Relaxed surfaces of Th2AgCu3 (P6/mmm)

Miller indices refer to the conventional cell with roughly a = 9.0 Å, c = 3.5 Å. A slab's termination, or an adsorbate's site, needn't be the most stable one. Unless it was free, the lattice is the bulk crystal's, which may come from another functional.

A (20-21) slab (8 Ag, 24 Cu and 16 Th atoms), relaxed in r2SCAN with the first 24 atoms held:
48
Lattice="8.9882 0 0 4.4941 10.4255 0 0 0 24.2938" pbc="T T F"
Cu 2.191 2.516 10.399
Cu 6.798 2.516 10.399
Ag 4.494 7.704 10.421
Cu 8.988 7.656 10.464
Th 4.494 4.614 10.852
Th 8.988 4.614 10.852
Th 6.741 9.826 10.852
Th 11.235 9.826 10.852
Cu 8.988 1.572 11.24
Ag 4.494 1.523 11.284
Cu 6.798 6.711 11.306
Cu 11.179 6.711 11.306
Cu 2.191 4.823 12.988
Cu 6.798 4.823 12.988
Ag 4.494 10.011 13.01
Cu 8.988 9.963 13.053
Th 2.247 1.708 13.441
Th 6.741 1.708 13.441
Th 4.494 6.921 13.441
Th 8.988 6.921 13.441
Cu 8.988 3.879 13.83
Ag 4.494 3.83 13.873
Cu 6.798 9.018 13.895
Cu 11.179 9.018 13.895
Ag 4.494 5.289 7.754
Cu 2.169 0.085 8.06
Cu 6.82 0.085 8.06
Cu 8.988 5.206 8.06
Th 4.494 2.202 8.345
Th 8.988 2.131 8.42
Th 6.846 7.291 8.413
Th 11.13 7.291 8.413
Ag 8.988 9.534 8.511
Cu 4.494 9.561 8.6
Cu 2.219 4.285 8.66
Cu 6.769 4.285 8.66
Cu 6.769 7.249 15.634
Cu 11.207 7.249 15.634
Cu 4.494 1.973 15.693
Ag 8.988 2 15.783
Th 2.142 4.243 15.881
Th 6.846 4.243 15.881
Th 4.494 9.332 15.948
Th 8.988 9.404 15.874
Cu 2.326 1.024 16.233
Cu 6.663 1.024 16.233
Cu 8.988 6.328 16.234
Ag 4.494 6.245 16.54

A (0001) slab (6 Ag, 18 Cu and 12 Th atoms), relaxed in r2SCAN with the first 12 atoms held:
36
Lattice="8.9882 0 0 -4.4941 7.784 0 0 0 24.2893" pbc="T T F"
Th 0 0 11.278
Th 4.494 0 11.278
Th -2.247 3.892 11.278
Th 2.247 3.892 11.278
Cu 2.191 1.265 13.012
Cu 6.798 1.265 13.012
Cu 0 2.529 13.012
Ag 4.494 2.595 13.012
Ag 0 5.189 13.012
Cu 4.494 5.255 13.012
Cu -2.304 6.519 13.012
Cu 2.304 6.519 13.012
Th 0 0 8.016
Th 4.494 0 8.037
Th -2.247 3.892 8.037
Th 2.247 3.892 8.037
Cu 2.194 1.267 9.449
Cu 6.794 1.267 9.449
Cu 0 2.533 9.449
Cu 4.494 5.251 9.449
Cu -2.3 6.517 9.449
Cu 2.3 6.517 9.449
Ag 4.494 2.595 9.532
Ag 0 5.189 9.532
Th 0 0 14.721
Th 4.494 0 14.801
Th -2.247 3.892 14.801
Th 2.247 3.892 14.801
Cu 2.19 1.265 16.247
Cu 6.798 1.265 16.247
Cu 0 2.529 16.247
Cu 4.494 5.255 16.247
Cu -2.304 6.519 16.247
Cu 2.304 6.519 16.247
Ag 4.494 2.595 16.656
Ag 0 5.189 16.656

A (11-21) slab (8 Ag, 24 Cu and 16 Th atoms), relaxed in r2SCAN with the first 24 atoms held:
48
Lattice="9.6339 0 0 -2.9447 9.1729 0 0 0 25.2635" pbc="T T F"
Cu 1.872 0.421 10.555
Cu -0.171 1.911 10.555
Th 2.496 3.423 10.59
Cu 5.164 4.935 10.624
Cu 3.12 6.426 10.624
Th 5.841 8.01 10.59
Ag 7.313 1.221 11.963
Cu 5.164 2.789 11.963
Th 7.937 4.279 11.963
Cu 1.077 5.769 11.963
Ag -1.072 7.337 11.963
Th 1.648 8.866 11.963
Th 0.4 0.548 13.335
Cu 3.12 2.133 13.301
Cu 1.077 3.623 13.301
Th 3.745 5.135 13.335
Cu 6.412 6.647 13.37
Cu 4.369 8.137 13.37
Th 5.841 1.404 14.708
Ag 8.562 2.933 14.708
Cu 6.412 4.5 14.708
Th -0.448 5.991 14.708
Cu 2.325 7.481 14.708
Ag 0.176 9.048 14.708
Th 1.189 1.63 8.04
Th 4.477 6.14 8.049
Cu 8.252 0.153 8.061
Cu 3.879 3.221 8.073
Cu 1.881 4.678 8.073
Cu -2.377 7.904 8.061
Ag 7.322 5.527 9.065
Ag 3.025 8.661 9.065
Cu 3.872 1.013 9.202
Th 6.583 2.53 9.243
Cu -0.219 3.996 9.202
Th 0.396 7.042 9.243
Th 1.721 2.36 15.983
Th 5.064 6.944 16.009
Cu 4.373 3.885 16.07
Cu 2.363 5.351 16.07
Cu 8.626 0.737 16.156
Cu -1.935 8.438 16.156
Cu 6.47 0.126 17.204
Cu -1.858 6.199 17.204
Th 7.026 3.251 17.283
Th 0.948 7.683 17.283
Ag 4.332 1.626 17.52
Ag 0.224 4.622 17.52

A (10-11) slab (16 Ag, 48 Cu and 32 Th atoms), relaxed in r2SCAN with the first 36 atoms held:
96
Lattice="8.9882 0 0 0 17.043 0 0 0 28.2904" pbc="T T F"
Ag 0 8.268 12.033
Cu 4.494 8.328 12.007
Cu 0 16.849 12.007
Ag 4.494 16.79 12.033
Th 0 2.822 12.561
Th 4.494 2.822 12.561
Th 0 11.344 12.561
Th 4.494 11.344 12.561
Cu 0 5.838 13.116
Ag 4.494 5.898 13.089
Ag 0 14.419 13.089
Cu 4.494 14.36 13.116
Cu 2.191 4.683 13.631
Cu 6.798 4.683 13.631
Cu 2.304 13.205 13.631
Cu 6.685 13.205 13.631
Th 2.247 7.789 14.145
Th 6.741 7.789 14.145
Th 2.247 16.31 14.145
Th 6.741 16.31 14.145
Cu 2.191 2.373 14.66
Cu 6.798 2.373 14.66
Cu 2.304 10.894 14.66
Cu 6.685 10.894 14.66
Cu 0 1.217 15.175
Ag 4.494 1.158 15.201
Ag 0 9.679 15.201
Cu 4.494 9.739 15.175
Th 0 4.233 15.729
Th 4.494 4.233 15.729
Th 0 12.755 15.729
Th 4.494 12.755 15.729
Cu 0 7.25 16.284
Ag 4.494 7.309 16.257
Ag 0 15.831 16.257
Cu 4.494 15.771 16.284
Th 2.243 13.564 8.027
Th 6.746 13.564 8.027
Ag 0 6.723 8.704
Ag 4.494 15.435 8.71
Cu 2.165 16.546 8.729
Cu 6.823 16.546 8.729
Cu 2.29 8.088 8.781
Cu 6.698 8.088 8.781
Cu 0 15.385 8.879
Cu 4.494 7.053 9.193
Th 4.494 1.377 9.426
Th 0 9.877 9.445
Th 0 1.313 9.467
Th 4.494 9.963 9.462
Ag 4.494 4.485 9.747
Cu 4.494 12.908 9.752
Ag 0 12.914 9.858
Cu 0 4.343 10.004
Cu 2.215 3.229 10.413
Cu 6.773 3.229 10.413
Cu 2.31 11.769 10.373
Cu 6.678 11.769 10.373
Th 2.184 6.242 10.986
Th 6.804 6.242 10.986
Th 2.275 14.856 11.041
Th 6.713 14.856 11.041
Cu 2.204 0.887 11.312
Cu 6.785 0.887 11.312
Cu 2.296 9.424 11.354
Cu 6.693 9.424 11.354
Cu 2.296 14.675 16.936
Cu 6.693 14.675 16.936
Cu 2.204 6.168 16.978
Cu 6.785 6.168 16.978
Th 2.275 9.242 17.25
Th 6.713 9.242 17.25
Th 2.184 0.814 17.304
Th 6.804 0.814 17.304
Cu 2.215 3.827 17.877
Cu 6.773 3.827 17.877
Cu 2.31 12.33 17.918
Cu 6.678 12.33 17.918
Cu 0 2.713 18.286
Ag 0 11.185 18.433
Ag 4.494 2.571 18.543
Cu 4.494 11.19 18.539
Th 0 5.743 18.823
Th 4.494 14.136 18.829
Th 0 14.222 18.846
Th 4.494 5.678 18.864
Cu 4.494 0.003 19.097
Cu 0 8.714 19.411
Cu 2.29 16.011 19.509
Cu 6.698 16.011 19.509
Ag 0 0.333 19.587
Cu 2.165 7.552 19.562
Cu 6.823 7.552 19.562
Ag 4.494 8.664 19.581
Th 2.243 10.535 20.263
Th 6.746 10.535 20.263
